Relaxed crystal structures

Cu4GaSn (Cmcm), relaxed in r2SCAN:
{"group": "Cmcm", "cell": {"a": 3.784, "b": 17.698, "c": 5.1}, "sites": [["Cu", "4a", 0, 0, 0], ["Cu", "4c", 0, 0.4263, 0.25], ["Cu", "8f", 0, 0.1414, 0.4996], ["Ga", "4c", 0, 0.5723, 0.25], ["Sn", "4c", 0, 0.2731, 0.25]]}

TiCu4Al (Cmmm), relaxed in r2SCAN:
{"group": "Cmmm", "cell": {"a": 4.314, "b": 8.172, "c": 4.307}, "sites": [["Ti", "2a", 0, 0, 0], ["Cu", "4i", 0, 0.3311, 0], ["Cu", "4j", 0, 0.1742, 0.5], ["Al", "2c", 0.5, 0, 0.5]]}

TiCu4Al (P3m1), relaxed in r2SCAN:
{"group": "P3m1", "cell": {"a": 4.159, "c": 5.104}, "sites": [["Al", "1a", 0, 0, 0], ["Cu", "1b", "1/3", "2/3", 0.1773], ["Ti", "1c", "2/3", "1/3", 0.3535], ["Cu", "1a", 0, 0, 0.5117], ["Cu", "1b", "1/3", "2/3", 0.6824], ["Cu", "1c", "2/3", "1/3", 0.8533]]}

YMgCu4 (F-43m), relaxed in MS2:
{"group": "F-43m", "cell": {"a": 7.143}, "sites": [["Y", "4a", 0, 0, 0], ["Mg", "4c", 0.25, 0.25, 0.25], ["Cu", "16e", 0.6236, 0.6236, 0.6236]]}

Cu4ZnAl (C2/m), relaxed in r2SCAN:
{"group": "C2/m", "cell": {"a": 8.444, "b": 3.365, "c": 5.443, "beta": 108.57}, "sites": [["Cu", "4i", 0.3307, 0, 0.6663], ["Cu", "4i", 0.3341, 0, 0.1661], ["Zn", "2a", 0, 0, 0], ["Al", "2c", 0, 0, 0.5]]}

Cu4ZnAl (P3m1), relaxed in r2SCAN:
{"group": "P3m1", "cell": {"a": 4.104, "c": 5.029}, "sites": [["Al", "1a", 0, 0, 0], ["Cu", "1b", "1/3", "2/3", 0.187], ["Zn", "1c", "2/3", "1/3", 0.356], ["Cu", "1a", 0, 0, 0.505], ["Cu", "1b", "1/3", "2/3", 0.6891], ["Cu", "1c", "2/3", "1/3", 0.8493]]}

Cu4GaSn (P-6m2), relaxed in r2SCAN:
{"group": "P-6m2", "cell": {"a": 4.298, "c": 5.31}, "sites": [["Cu", "2g", 0, 0, 0.2376], ["Ga", "1c", "1/3", "2/3", 0], ["Cu", "1e", "2/3", "1/3", 0], ["Sn", "1f", "2/3", "1/3", 0.5], ["Cu", "1d", "1/3", "2/3", 0.5]]}

Cu2Ga (P63/mmc), relaxed in r2SCAN:
{"group": "P6_3/mmc", "cell": {"a": 4.147, "c": 5.064}, "sites": [["Cu", "2a", 0, 0, 0], ["Cu", "2c", "1/3", "2/3", 0.25], ["Ga", "2d", "1/3", "2/3", 0.75]]}

Cu2Sn (P63/mmc), relaxed in r2SCAN:
{"group": "P6_3/mmc", "cell": {"a": 4.438, "c": 5.503}, "sites": [["Cu", "2a", 0, 0, 0], ["Cu", "2c", "1/3", "2/3", 0.25], ["Sn", "2d", "1/3", "2/3", 0.75]]}
